Relaxed structures: Na2Cd3S4

In Na2Cd3S4, one Na atom in 8 (site 2 of 2) was replaced by Mg, Sr or Pt. All runs used one cell of 36 atoms, in which the atoms and the lattice relaxed.

Mg substituting for Na (site 2 of 2) in Na2Cd3S4 (P-43m), 1 in 8, relaxed in PBEsol (VASP):
{"group": "I-43m", "cell": {"a": 12.094}, "sites": [["Cd", "24g", 0.0059, 0.2485, 0.7515], ["Mg", "2a", 0, 0, 0], ["Na", "6b", 0, 0, 0.5], ["Na", "8c", 0.2426, 0.2426, 0.2426], ["S", "8c", 0.1188, 0.1188, 0.1188], ["S", "24g", 0.1255, 0.3691, 0.3691]]}

Sr substituting for Na (site 2 of 2) in Na2Cd3S4 (P-43m), 1 in 8, relaxed in PBEsol (VASP):
{"group": "I-43m", "cell": {"a": 12.214}, "sites": [["Cd", "24g", 0.0007, 0.2545, 0.2545], ["Na", "6b", 0, 0, 0.5], ["Na", "8c", 0.2466, 0.2466, 0.7534], ["S", "8c", 0.1328, 0.1328, 0.1328], ["S", "24g", 0.1267, 0.1267, 0.6294], ["Sr", "2a", 0, 0, 0]]}

Pt substituting for Na (site 2 of 2) in Na2Cd3S4 (P-43m), 1 in 8, spin-polarized, relaxed in PBEsol (VASP):
{"group": "I-43m", "cell": {"a": 12.017}, "sites": [["Cd", "24g", 0.005, 0.2457, 0.7543], ["Na", "6b", 0, 0, 0.5], ["Na", "8c", 0.2414, 0.2414, 0.2414], ["Pt", "2a", 0, 0, 0], ["S", "8c", 0.1151, 0.1151, 0.1151], ["S", "24g", 0.1256, 0.3694, 0.3694]]}
